Relaxed structures from a DFT study of the C11b MoSi2(110) / 7.1 H atoms per nm² / C11b MoSi2(110) junction

They can include metastable forms and reference structures, such as a clean host or a free molecule. Learned potentials proposed many of the starting structures, and made any amorphous part.

The stack (H5Mo39Si78), relaxed in r2SCAN under constraints:
122
Lattice="9.0348 0 0 4.4961 7.8366 0 0 0 34" pbc="T T F"
Si 1.114 0.645 6.5
Si 5.632 0.645 6.5
Mo 3.383 1.959 6.5
Mo 7.9 1.959 6.5
Si 5.651 3.273 6.5
Si 10.169 3.273 6.5
Si 3.362 4.564 6.5
Si 7.88 4.564 6.5
Mo 5.631 5.877 6.5
Mo 10.148 5.877 6.5
Si 7.899 7.191 6.5
Si 12.417 7.191 6.5
Mo 0 0 8.764
Mo 4.517 0 8.764
Si 2.268 1.314 8.764
Si 6.786 1.314 8.764
Si 4.497 2.604 8.764
Si 9.014 2.604 8.764
Mo 2.248 3.918 8.764
Mo 6.765 3.918 8.764
Si 4.517 5.232 8.764
Si 9.034 5.232 8.764
Si 6.745 6.523 8.764
Si 11.262 6.523 8.764
Si 1.114 0.648 11.026
Si 5.634 0.648 11.025
Mo 3.381 1.963 11.02
Mo 7.899 1.959 11.021
Si 5.648 3.272 11.029
Si 10.166 3.272 11.037
Si 3.363 4.565 11.038
Si 7.881 4.563 11.027
Mo 5.63 5.877 11.019
Mo 10.149 5.876 11.019
Si 7.899 7.192 11.027
Si 12.416 7.191 11.035
Mo 9.033 0.004 13.283
Si 2.254 1.311 13.285
Si 6.782 1.313 13.302
Si 4.504 2.601 13.303
Si 9.014 2.605 13.309
Mo 6.767 3.917 13.276
Mo 11.274 3.925 13.305
Si 4.52 5.233 13.307
Si 9.025 5.234 13.283
Si 6.735 6.529 13.277
Si 11.262 6.53 13.293
Mo 9.01 7.833 13.276
Mo 3.419 1.956 15.503
Mo 7.894 1.952 15.544
Si 7.897 4.543 15.536
Mo 5.635 5.894 15.53
Si 7.893 7.188 15.482
Si 12.413 7.195 15.544
Si 1.14 0.639 15.645
Si 5.647 0.635 15.582
Si 10.192 3.222 15.607
Si 5.642 3.28 15.563
Si 3.367 4.567 15.577
Mo 10.111 5.894 15.552
H 3.476 0.679 16.737
H 6.711 5.649 17.05
H 1.421 0.869 17.473
Mo 8.942 0.034 17.804
Si 6.747 1.353 17.807
Si 4.4 2.602 17.809
Si 9.018 2.606 17.813
Mo 6.751 3.926 17.805
Mo 11.274 3.99 17.81
Si 9.048 5.227 17.812
Si 4.514 5.265 17.811
Si 11.205 6.521 17.807
H 5.9 7.063 18.616
H 3.318 0.671 18.886
Si 5.618 0.666 20.027
Si 10.161 3.277 20.008
Si 3.353 4.591 20.041
Si 7.845 4.636 20.01
Si 1.069 0.718 20.076
Mo 3.381 1.974 20.104
Mo 7.864 1.993 20.07
Si 5.628 3.311 20.06
Mo 5.621 5.927 20.087
Mo 10.11 5.921 20.07
Si 7.89 7.202 20.128
Si 12.381 7.216 20.057
Mo 4.492 0.032 22.34
Mo 9.006 0.044 22.338
Si 2.237 1.346 22.344
Si 6.754 1.352 22.311
Si 4.48 2.635 22.311
Si 8.986 2.65 22.308
Mo 6.741 3.958 22.336
Mo 11.254 3.959 22.312
Si 4.492 5.274 22.308
Si 9 5.264 22.314
Si 6.717 6.561 22.339
Si 11.24 6.565 22.326
Si 1.088 0.685 24.588
Si 5.606 0.685 24.588
Mo 3.357 1.998 24.588
Mo 7.874 1.998 24.588
Si 5.625 3.312 24.588
Si 10.143 3.312 24.588
Si 3.336 4.603 24.588
Si 7.854 4.603 24.588
Mo 5.605 5.917 24.588
Mo 10.122 5.917 24.588
Si 7.873 7.23 24.588
Si 12.391 7.23 24.588
Mo 4.491 0.039 26.852
Mo 9.009 0.039 26.852
Si 2.242 1.353 26.852
Si 6.76 1.353 26.852
Si 4.471 2.644 26.852
Si 8.988 2.644 26.852
Mo 6.739 3.958 26.852
Mo 11.257 3.958 26.852
Si 4.49 5.271 26.852
Si 9.008 5.271 26.852
Si 6.719 6.562 26.852
Si 11.236 6.562 26.852

The stack (H5Mo39Si78), relaxed in r2SCAN under constraints:
122
Lattice="9.0348 0 0 4.4961 7.8366 0 0 0 34" pbc="T T F"
Si 1.114 0.645 6.5
Si 5.632 0.645 6.5
Mo 3.383 1.959 6.5
Mo 7.9 1.959 6.5
Si 5.651 3.273 6.5
Si 10.169 3.273 6.5
Si 3.362 4.564 6.5
Si 7.88 4.564 6.5
Mo 5.631 5.877 6.5
Mo 10.148 5.877 6.5
Si 7.899 7.191 6.5
Si 12.417 7.191 6.5
Mo 0 0 8.764
Mo 4.517 0 8.764
Si 2.268 1.314 8.764
Si 6.786 1.314 8.764
Si 4.497 2.604 8.764
Si 9.014 2.604 8.764
Mo 2.248 3.918 8.764
Mo 6.765 3.918 8.764
Si 4.517 5.232 8.764
Si 9.034 5.232 8.764
Si 6.745 6.523 8.764
Si 11.262 6.523 8.764
Si 1.121 0.651 11.042
Mo 3.378 1.968 11.015
Mo 7.904 1.96 11.014
Si 5.649 3.271 11.02
Si 10.168 3.273 11.036
Si 3.364 4.566 11.034
Si 7.888 4.567 11.036
Mo 5.633 5.879 11.018
Mo 10.153 5.871 11.014
Si 7.897 7.192 11.017
Si 12.417 7.191 11.027
Si 5.633 0.647 11.055
Mo 4.542 0.02 13.233
Mo 0.003 0.004 13.283
Si 2.289 1.277 13.335
Si 6.778 1.311 13.3
Si 4.499 2.604 13.287
Si 9.018 2.604 13.279
Mo 6.768 3.919 13.267
Mo 11.274 3.92 13.295
Si 4.517 5.23 13.292
Si 9.012 5.283 13.313
Si 6.765 6.533 13.301
Si 11.259 6.532 13.292
Si 5.55 0.606 15.519
Mo 7.89 1.962 15.537
Si 5.646 3.276 15.537
Si 10.154 3.257 15.543
Si 7.877 4.581 15.477
Mo 5.592 5.871 15.506
H 6.925 7.02 15.482
Si 12.408 7.212 15.533
Si 1.181 0.578 15.551
Mo 3.389 2.015 15.576
Si 3.357 4.571 15.565
Mo 10.172 5.867 15.576
H 8.936 6.577 16.638
H 3.466 0.641 16.694
H 6.763 5.613 16.947
Mo 9.029 0.038 17.802
Si 6.789 1.346 17.77
Si 2.237 1.395 17.803
Si 4.523 2.63 17.81
Si 8.999 2.618 17.777
Mo 6.78 3.933 17.803
Mo 11.273 3.935 17.818
Si 9.075 5.206 17.817
Si 4.544 5.268 17.782
Si 11.265 6.573 17.81
H 5.957 6.964 18.537
Si 5.594 0.663 19.948
Mo 3.378 1.973 20.035
Si 10.143 3.314 20.041
Si 3.374 4.608 20.035
Si 7.855 4.661 20.008
Mo 10.14 5.927 20.043
Si 1.111 0.692 20.075
Mo 7.889 1.997 20.052
Si 5.657 3.311 20.056
Mo 5.631 5.92 20.069
Si 7.916 7.234 20.1
Si 12.412 7.233 20.053
Mo 4.514 0.043 22.321
Mo 9.028 0.048 22.323
Si 2.264 1.352 22.321
Si 6.772 1.352 22.285
Si 4.501 2.644 22.31
Si 9.002 2.648 22.304
Mo 6.762 3.962 22.315
Mo 11.277 3.959 22.29
Si 4.513 5.28 22.3
Si 9.022 5.272 22.307
Si 6.744 6.565 22.318
Si 11.26 6.574 22.314
Si 1.11 0.69 24.572
Si 5.628 0.69 24.572
Mo 3.379 2.003 24.572
Mo 7.896 2.003 24.572
Si 5.647 3.317 24.572
Si 10.165 3.317 24.572
Si 3.358 4.608 24.572
Si 7.876 4.608 24.572
Mo 5.627 5.922 24.572
Mo 10.144 5.922 24.572
Si 7.895 7.236 24.572
Si 12.413 7.236 24.572
Mo 4.513 0.044 26.836
Mo 9.031 0.044 26.836
Si 2.265 1.358 26.836
Si 6.782 1.358 26.836
Si 4.493 2.649 26.836
Si 9.01 2.649 26.836
Mo 6.762 3.963 26.836
Mo 11.279 3.963 26.836
Si 4.513 5.276 26.836
Si 9.03 5.276 26.836
Si 6.741 6.567 26.836
Si 11.259 6.567 26.836

The stack (H5Mo39Si78), relaxed in r2SCAN under constraints:
122
Lattice="9.0348 0 0 4.4961 7.8366 0 0 0 34" pbc="T T F"
Si 1.114 0.645 6.5
Si 5.632 0.645 6.5
Mo 3.383 1.959 6.5
Mo 7.9 1.959 6.5
Si 5.651 3.273 6.5
Si 10.169 3.273 6.5
Si 3.362 4.564 6.5
Si 7.88 4.564 6.5
Mo 5.631 5.877 6.5
Mo 10.148 5.877 6.5
Si 7.899 7.191 6.5
Si 12.417 7.191 6.5
Mo 0 0 8.764
Mo 4.517 0 8.764
Si 2.268 1.314 8.764
Si 6.786 1.314 8.764
Si 4.497 2.604 8.764
Si 9.014 2.604 8.764
Mo 2.248 3.918 8.764
Mo 6.765 3.918 8.764
Si 4.517 5.232 8.764
Si 9.034 5.232 8.764
Si 6.745 6.523 8.764
Si 11.262 6.523 8.764
Si 1.114 0.648 11.027
Si 5.634 0.647 11.023
Mo 3.381 1.962 11.02
Mo 7.899 1.958 11.02
Si 5.648 3.272 11.028
Si 10.167 3.271 11.037
Si 3.363 4.564 11.037
Si 7.882 4.563 11.026
Mo 5.63 5.876 11.019
Mo 10.15 5.875 11.019
Si 7.899 7.191 11.027
Si 12.417 7.19 11.036
Mo 9.033 0.002 13.283
Si 2.253 1.309 13.288
Si 6.782 1.312 13.297
Si 4.504 2.6 13.3
Si 9.015 2.602 13.307
Mo 6.768 3.917 13.272
Mo 11.276 3.924 13.307
Si 4.521 5.234 13.308
Si 9.026 5.232 13.281
Si 6.734 6.529 13.279
Si 11.263 6.528 13.292
Mo 9.01 7.832 13.278
Mo 3.422 1.963 15.51
Mo 7.893 1.953 15.534
Si 5.65 3.286 15.549
Si 7.898 4.544 15.533
Mo 5.639 5.893 15.536
Si 7.896 7.188 15.482
Si 12.413 7.19 15.543
Si 5.647 0.636 15.575
Si 10.19 3.215 15.598
Si 3.369 4.573 15.579
Mo 10.115 5.887 15.554
Si 1.14 0.635 15.675
H 3.463 0.691 16.748
H 6.694 5.667 17.086
H 1.455 0.713 17.51
Mo 8.894 0.03 17.799
Si 6.751 1.337 17.797
Si 4.468 2.617 17.773
Si 8.994 2.608 17.798
Mo 6.761 3.929 17.794
Mo 11.273 3.945 17.813
Si 9.054 5.218 17.807
Si 4.535 5.305 17.839
Si 11.186 6.544 17.811
H 2.268 2.259 18.584
H 3.506 0.605 18.888
Si 1.091 0.612 19.993
Si 5.632 0.65 20.043
Si 3.355 4.581 20.042
Si 7.827 4.632 20.006
Mo 3.379 1.948 20.058
Mo 7.874 1.984 20.062
Si 5.63 3.297 20.05
Si 10.11 3.302 20.068
Mo 5.593 5.881 20.126
Mo 10.101 5.908 20.065
Si 7.856 7.176 20.118
Si 12.39 7.197 20.052
Mo 4.484 0.02 22.322
Mo 9.003 0.03 22.331
Si 2.226 1.327 22.315
Si 6.754 1.336 22.304
Si 4.471 2.624 22.312
Si 8.981 2.622 22.316
Mo 6.74 3.933 22.336
Mo 11.246 3.94 22.308
Si 8.991 5.249 22.313
Si 4.491 5.254 22.294
Si 6.71 6.546 22.339
Si 11.238 6.55 22.321
Si 1.085 0.668 24.581
Si 5.602 0.668 24.581
Mo 3.353 1.982 24.581
Mo 7.871 1.982 24.581
Si 5.622 3.296 24.581
Si 10.139 3.296 24.581
Si 3.333 4.587 24.581
Si 7.85 4.587 24.581
Mo 5.601 5.901 24.581
Mo 10.119 5.901 24.581
Si 7.87 7.214 24.581
Si 12.387 7.214 24.581
Mo 4.488 0.023 26.845
Mo 9.005 0.023 26.845
Si 2.239 1.337 26.845
Si 6.756 1.337 26.845
Si 4.467 2.628 26.845
Si 8.985 2.628 26.845
Mo 6.736 3.941 26.845
Mo 11.253 3.941 26.845
Si 4.487 5.255 26.845
Si 9.004 5.255 26.845
Si 6.716 6.546 26.845
Si 11.233 6.546 26.845

The stack (H5Mo39Si78), relaxed in r2SCAN under constraints:
122
Lattice="9.0348 0 0 4.4961 7.8366 0 0 0 34" pbc="T T F"
Si 1.114 0.645 6.5
Si 5.632 0.645 6.5
Mo 3.383 1.959 6.5
Mo 7.9 1.959 6.5
Si 5.651 3.273 6.5
Si 10.169 3.273 6.5
Si 3.362 4.564 6.5
Si 7.88 4.564 6.5
Mo 5.631 5.877 6.5
Mo 10.148 5.877 6.5
Si 7.899 7.191 6.5
Si 12.417 7.191 6.5
Mo 0 0 8.764
Mo 4.517 0 8.764
Si 2.268 1.314 8.764
Si 6.786 1.314 8.764
Si 4.497 2.604 8.764
Si 9.014 2.604 8.764
Mo 2.248 3.918 8.764
Mo 6.765 3.918 8.764
Si 4.517 5.232 8.764
Si 9.034 5.232 8.764
Si 6.745 6.523 8.764
Si 11.262 6.523 8.764
Si 1.113 0.647 11.028
Si 5.632 0.647 11.034
Mo 3.384 1.96 11.016
Mo 7.898 1.961 11.018
Si 5.649 3.273 11.039
Si 10.166 3.273 11.03
Si 3.365 4.564 11.034
Si 7.883 4.565 11.038
Mo 5.631 5.875 11.017
Mo 10.149 5.878 11.017
Si 7.899 7.188 11.026
Si 12.414 7.19 11.025
Mo 9.038 0.008 13.279
Si 2.276 1.311 13.271
Si 6.785 1.31 13.287
Si 4.492 2.6 13.317
Si 9.027 2.611 13.3
Mo 6.775 3.916 13.302
Mo 11.278 3.924 13.274
Si 4.509 5.239 13.304
Si 9.038 5.23 13.31
Si 6.759 6.529 13.283
Si 11.265 6.524 13.298
Mo 9.018 7.827 13.273
Si 5.629 0.647 15.541
Si 1.127 0.665 15.491
Mo 3.403 1.956 15.491
Si 3.359 4.552 15.546
Mo 5.592 5.884 15.51
Mo 10.151 5.89 15.542
Mo 7.923 1.947 15.556
Si 10.197 3.23 15.606
Si 5.645 3.268 15.564
Si 7.866 4.616 15.59
Si 7.873 7.209 15.631
Si 12.396 7.208 15.571
H 5.542 7.171 16.741
H 7.568 7.04 17.426
Si 6.851 1.291 17.803
Si 4.435 2.58 17.773
Si 9.003 2.614 17.794
Mo 6.769 3.893 17.81
Mo 11.29 3.971 17.806
Si 4.543 5.225 17.77
Si 9.039 5.236 17.789
Si 11.29 6.49 17.805
Mo 9.091 7.822 17.804
H 3.101 0.82 18.576
H 6.73 5.577 18.571
H 5.564 7.251 18.899
Si 5.652 0.636 20.046
Si 5.644 3.248 20.024
Si 10.208 3.206 19.987
Si 3.376 4.536 20.046
Si 12.406 7.183 20.027
Si 1.12 0.659 20.128
Mo 3.383 1.921 20.081
Mo 7.928 1.927 20.064
Si 7.93 4.512 20.061
Mo 5.636 5.887 20.062
Mo 10.162 5.853 20.074
Si 7.942 7.148 20.084
Si 2.293 1.287 22.337
Si 6.801 1.279 22.322
Si 4.515 2.572 22.303
Si 9.046 2.58 22.312
Mo 2.269 3.889 22.328
Mo 6.788 3.887 22.304
Si 4.531 5.205 22.309
Si 9.06 5.2 22.321
Si 6.768 6.499 22.339
Si 11.287 6.493 22.305
Mo 4.517 7.808 22.325
Mo 9.035 7.802 22.334
Si 1.135 0.614 24.583
Si 5.652 0.614 24.583
Mo 3.403 1.927 24.583
Mo 7.921 1.927 24.583
Si 5.672 3.241 24.583
Si 10.189 3.241 24.583
Si 3.383 4.532 24.583
Si 7.9 4.532 24.583
Mo 5.651 5.846 24.583
Mo 10.169 5.846 24.583
Si 7.92 7.159 24.583
Si 12.437 7.159 24.583
Si 2.289 1.282 26.847
Si 6.806 1.282 26.847
Si 4.518 2.573 26.847
Si 9.035 2.573 26.847
Mo 2.269 3.887 26.847
Mo 6.786 3.887 26.847
Si 4.537 5.2 26.847
Si 9.054 5.2 26.847
Si 6.766 6.491 26.847
Si 11.283 6.491 26.847
Mo 4.517 7.805 26.847
Mo 9.034 7.805 26.847

The stack (H5Mo39Si78), relaxed in r2SCAN under constraints:
122
Lattice="9.0348 0 0 4.4961 7.8366 0 0 0 34" pbc="T T F"
Si 1.114 0.645 6.5
Si 5.632 0.645 6.5
Mo 3.383 1.959 6.5
Mo 7.9 1.959 6.5
Si 5.651 3.273 6.5
Si 10.169 3.273 6.5
Si 3.362 4.564 6.5
Si 7.88 4.564 6.5
Mo 5.631 5.877 6.5
Mo 10.148 5.877 6.5
Si 7.899 7.191 6.5
Si 12.417 7.191 6.5
Mo 0 0 8.764
Mo 4.517 0 8.764
Si 2.268 1.314 8.764
Si 6.786 1.314 8.764
Si 4.497 2.604 8.764
Si 9.014 2.604 8.764
Mo 2.248 3.918 8.764
Mo 6.765 3.918 8.764
Si 4.517 5.232 8.764
Si 9.034 5.232 8.764
Si 6.745 6.523 8.764
Si 11.262 6.523 8.764
Si 1.113 0.648 11.023
Si 5.635 0.647 11.025
Mo 3.382 1.962 11.017
Mo 7.899 1.959 11.02
Si 5.649 3.273 11.035
Si 10.165 3.272 11.037
Si 3.364 4.563 11.038
Si 7.882 4.563 11.031
Mo 5.63 5.878 11.017
Mo 10.15 5.874 11.019
Si 7.902 7.189 11.026
Si 12.414 7.189 11.027
Mo 9.033 0.004 13.276
Si 2.263 1.307 13.267
Si 6.78 1.312 13.304
Si 4.506 2.594 13.306
Si 9.01 2.61 13.309
Mo 6.766 3.919 13.28
Mo 11.279 3.919 13.304
Si 4.519 5.236 13.308
Si 9.024 5.224 13.304
Si 6.743 6.521 13.271
Si 11.265 6.526 13.29
Mo 9.014 7.828 13.274
Si 1.095 0.681 15.535
Mo 3.405 1.933 15.508
Mo 7.892 1.95 15.539
Mo 5.644 5.888 15.524
Mo 10.134 5.88 15.547
Si 7.915 7.162 15.484
Si 5.644 0.625 15.597
Si 10.187 3.24 15.609
Si 5.653 3.27 15.556
Si 3.379 4.553 15.576
Si 7.865 4.598 15.618
Si 12.406 7.179 15.559
H 3.343 0.633 16.728
H 5.916 7.051 16.968
Mo 8.969 0.004 17.815
Si 6.769 1.326 17.803
Si 4.429 2.578 17.799
Si 9.046 2.57 17.8
Mo 6.771 3.846 17.809
Mo 11.302 3.96 17.81
Si 4.575 5.223 17.795
Si 9.062 5.194 17.81
Si 11.239 6.483 17.805
H 1.438 0.853 18.156
H 6.812 6.407 18.806
H 3.476 0.631 18.888
Si 1.137 0.649 20
Si 5.68 0.611 20.031
Si 10.212 3.21 20.01
Si 5.671 3.256 20.044
Si 3.396 4.54 20.039
Si 7.91 4.52 20.041
Mo 5.702 5.899 20.043
Mo 3.44 1.928 20.112
Mo 7.92 1.927 20.078
Mo 10.147 5.867 20.069
Si 7.942 7.158 20.1
Si 12.439 7.167 20.064
Si 2.283 1.285 22.333
Si 6.806 1.29 22.312
Si 4.53 2.573 22.305
Si 9.038 2.583 22.306
Mo 2.267 3.9 22.309
Mo 6.784 3.902 22.332
Si 4.538 5.206 22.343
Si 9.048 5.207 22.322
Si 6.768 6.507 22.321
Si 11.286 6.506 22.319
Mo 4.523 7.806 22.331
Mo 9.039 7.81 22.339
Si 1.137 0.621 24.585
Si 5.655 0.621 24.585
Mo 3.406 1.934 24.585
Mo 7.923 1.934 24.585
Si 5.674 3.248 24.585
Si 10.192 3.248 24.585
Si 3.385 4.539 24.585
Si 7.903 4.539 24.585
Mo 5.654 5.853 24.585
Mo 10.171 5.853 24.585
Si 7.922 7.167 24.585
Si 12.44 7.167 24.585
Si 2.292 1.289 26.849
Si 6.809 1.289 26.849
Si 4.52 2.58 26.849
Si 9.037 2.58 26.849
Mo 2.271 3.894 26.849
Mo 6.789 3.894 26.849
Si 4.54 5.207 26.849
Si 9.057 5.207 26.849
Si 6.768 6.498 26.849
Si 11.286 6.498 26.849
Mo 4.519 7.812 26.849
Mo 9.037 7.812 26.849

The stack (H5Mo39Si78), relaxed in r2SCAN under constraints:
122
Lattice="9.0348 0 0 4.4961 7.8366 0 0 0 34" pbc="T T F"
Si 1.114 0.645 6.5
Si 5.632 0.645 6.5
Mo 3.383 1.959 6.5
Mo 7.9 1.959 6.5
Si 5.651 3.273 6.5
Si 10.169 3.273 6.5
Si 3.362 4.564 6.5
Si 7.88 4.564 6.5
Mo 5.631 5.877 6.5
Mo 10.148 5.877 6.5
Si 7.899 7.191 6.5
Si 12.417 7.191 6.5
Mo 0 0 8.764
Mo 4.517 0 8.764
Si 2.268 1.314 8.764
Si 6.786 1.314 8.764
Si 4.497 2.604 8.764
Si 9.014 2.604 8.764
Mo 2.248 3.918 8.764
Mo 6.765 3.918 8.764
Si 4.517 5.232 8.764
Si 9.034 5.232 8.764
Si 6.745 6.523 8.764
Si 11.262 6.523 8.764
Si 1.114 0.648 11.027
Si 5.634 0.647 11.023
Mo 3.381 1.962 11.02
Mo 7.899 1.958 11.02
Si 5.648 3.272 11.028
Si 10.167 3.271 11.037
Si 3.363 4.564 11.037
Si 7.882 4.563 11.026
Mo 5.63 5.876 11.019
Mo 10.15 5.875 11.019
Si 7.899 7.191 11.027
Si 12.417 7.19 11.036
Mo 9.033 0.002 13.283
Si 2.253 1.308 13.289
Si 6.782 1.312 13.298
Si 4.504 2.6 13.3
Si 9.015 2.602 13.307
Mo 6.768 3.917 13.273
Mo 11.276 3.924 13.308
Si 4.521 5.234 13.308
Si 9.026 5.232 13.281
Si 6.734 6.529 13.279
Si 11.263 6.528 13.292
Mo 9.01 7.832 13.278
Mo 3.421 1.963 15.51
Mo 7.893 1.953 15.534
Si 5.65 3.286 15.549
Si 7.898 4.544 15.534
Mo 5.638 5.893 15.536
Si 7.895 7.189 15.482
Si 12.412 7.189 15.544
Si 5.646 0.635 15.576
Si 10.189 3.215 15.599
Si 3.369 4.573 15.579
Mo 10.114 5.887 15.554
Si 1.14 0.635 15.675
H 3.461 0.694 16.75
H 6.694 5.667 17.087
H 1.457 0.708 17.518
Mo 8.894 0.03 17.8
Si 6.751 1.336 17.797
Si 4.467 2.617 17.773
Si 8.994 2.607 17.799
Mo 6.761 3.929 17.794
Mo 11.272 3.945 17.813
Si 9.053 5.218 17.807
Si 4.535 5.305 17.839
Si 11.185 6.544 17.811
H 2.272 2.258 18.581
H 3.505 0.605 18.888
Si 1.091 0.612 19.992
Si 5.631 0.65 20.043
Si 3.354 4.581 20.042
Si 7.826 4.632 20.006
Mo 3.378 1.948 20.058
Mo 7.874 1.984 20.062
Si 5.63 3.297 20.05
Si 10.109 3.302 20.069
Mo 5.592 5.882 20.126
Mo 10.1 5.908 20.065
Si 7.855 7.176 20.118
Si 12.39 7.197 20.052
Mo 4.483 0.02 22.323
Mo 9.002 0.03 22.331
Si 2.225 1.327 22.315
Si 6.754 1.336 22.304
Si 4.47 2.624 22.312
Si 8.98 2.622 22.316
Mo 6.739 3.933 22.336
Mo 11.246 3.94 22.308
Si 8.991 5.249 22.313
Si 4.491 5.253 22.294
Si 6.709 6.546 22.339
Si 11.237 6.55 22.322
Si 1.084 0.668 24.581
Si 5.601 0.668 24.581
Mo 3.353 1.982 24.581
Mo 7.87 1.982 24.581
Si 5.621 3.296 24.581
Si 10.138 3.296 24.581
Si 3.332 4.586 24.581
Si 7.85 4.586 24.581
Mo 5.601 5.9 24.581
Mo 10.118 5.9 24.581
Si 7.869 7.214 24.581
Si 12.386 7.214 24.581
Mo 4.487 0.023 26.845
Mo 9.005 0.023 26.845
Si 2.238 1.336 26.845
Si 6.756 1.336 26.845
Si 4.467 2.627 26.845
Si 8.984 2.627 26.845
Mo 6.735 3.941 26.845
Mo 11.253 3.941 26.845
Si 4.486 5.255 26.845
Si 9.004 5.255 26.845
Si 6.715 6.545 26.845
Si 11.232 6.545 26.845

The stack (H5Mo39Si78), relaxed in r2SCAN under constraints:
122
Lattice="9.0348 0 0 4.4961 7.8366 0 0 0 34" pbc="T T F"
Si 1.114 0.645 6.5
Si 5.632 0.645 6.5
Mo 3.383 1.959 6.5
Mo 7.9 1.959 6.5
Si 5.651 3.273 6.5
Si 10.169 3.273 6.5
Si 3.362 4.564 6.5
Si 7.88 4.564 6.5
Mo 5.631 5.877 6.5
Mo 10.148 5.877 6.5
Si 7.899 7.191 6.5
Si 12.417 7.191 6.5
Mo 0 0 8.764
Mo 4.517 0 8.764
Si 2.268 1.314 8.764
Si 6.786 1.314 8.764
Si 4.497 2.604 8.764
Si 9.014 2.604 8.764
Mo 2.248 3.918 8.764
Mo 6.765 3.918 8.764
Si 4.517 5.232 8.764
Si 9.034 5.232 8.764
Si 6.745 6.523 8.764
Si 11.262 6.523 8.764
Si 1.118 0.646 11.031
Si 5.634 0.644 11.04
Mo 3.383 1.96 11.007
Mo 7.899 1.957 11.012
Si 5.649 3.271 11.032
Si 10.165 3.27 11.038
Si 3.367 4.566 11.038
Si 7.883 4.564 11.04
Mo 5.633 5.877 11.012
Mo 10.149 5.876 11.005
Si 7.899 7.189 11.039
Si 12.413 7.188 11.035
Si 2.265 1.301 13.285
Si 6.78 1.314 13.308
Si 4.516 2.612 13.295
Si 9.016 2.599 13.3
Mo 6.768 3.916 13.273
Mo 11.276 3.931 13.271
Si 4.518 5.226 13.302
Si 9.029 5.229 13.296
Si 6.753 6.525 13.312
Si 11.268 6.528 13.296
Mo 4.499 7.834 13.267
Mo 9.022 7.825 13.276
Mo 3.383 1.952 15.423
Mo 7.895 1.938 15.536
Si 7.892 4.554 15.542
Mo 5.639 5.875 15.532
Mo 10.152 5.871 15.528
Si 1.145 0.649 15.579
Si 5.641 0.617 15.601
Si 10.169 3.246 15.557
Si 3.386 4.546 15.572
Si 7.886 7.179 15.617
Si 12.424 7.166 15.556
Si 5.616 3.262 15.659
H 4.313 1.077 16.688
H 2.867 2.283 17.148
H 1.603 0.639 17.789
Si 6.757 1.369 17.814
Si 9.051 2.576 17.806
Mo 6.846 3.946 17.8
Mo 11.279 3.925 17.803
Si 4.548 5.111 17.795
Si 9.042 5.259 17.806
Si 6.728 6.515 17.791
Si 11.216 6.531 17.798
Mo 13.511 7.81 17.805
H 3.414 2.615 18.465
H 3.64 0.7 18.912
Si 5.615 3.222 19.908
Si 5.652 0.643 20.006
Si 10.174 3.231 20.023
Si 7.916 7.169 19.985
Si 12.413 7.172 20.048
Si 1.12 0.66 20.05
Mo 7.91 1.938 20.081
Si 7.893 4.538 20.062
Si 3.379 4.555 20.055
Mo 5.647 5.886 20.063
Mo 10.15 5.868 20.078
Mo 3.387 1.955 20.179
Si 2.258 1.301 22.323
Si 6.776 1.307 22.292
Si 4.519 2.603 22.296
Si 9.019 2.602 22.302
Mo 6.767 3.913 22.332
Mo 11.275 3.927 22.336
Si 4.521 5.22 22.3
Si 9.023 5.225 22.306
Si 6.75 6.523 22.294
Si 11.269 6.524 22.306
Mo 4.497 7.829 22.341
Mo 9.016 7.82 22.331
Si 1.113 0.64 24.576
Si 5.631 0.64 24.576
Mo 3.382 1.954 24.576
Mo 7.899 1.954 24.576
Si 5.65 3.268 24.576
Si 10.168 3.268 24.576
Si 3.361 4.558 24.576
Si 7.879 4.558 24.576
Mo 5.63 5.872 24.576
Mo 10.147 5.872 24.576
Si 7.898 7.186 24.576
Si 12.416 7.186 24.576
Si 2.267 1.308 26.84
Si 6.785 1.308 26.84
Si 4.496 2.599 26.84
Si 9.013 2.599 26.84
Mo 2.247 3.913 26.84
Mo 6.764 3.913 26.84
Si 4.516 5.227 26.84
Si 9.033 5.227 26.84
Si 6.744 6.517 26.84
Si 11.261 6.517 26.84
Mo 4.495 7.831 26.84
Mo 9.012 7.831 26.84
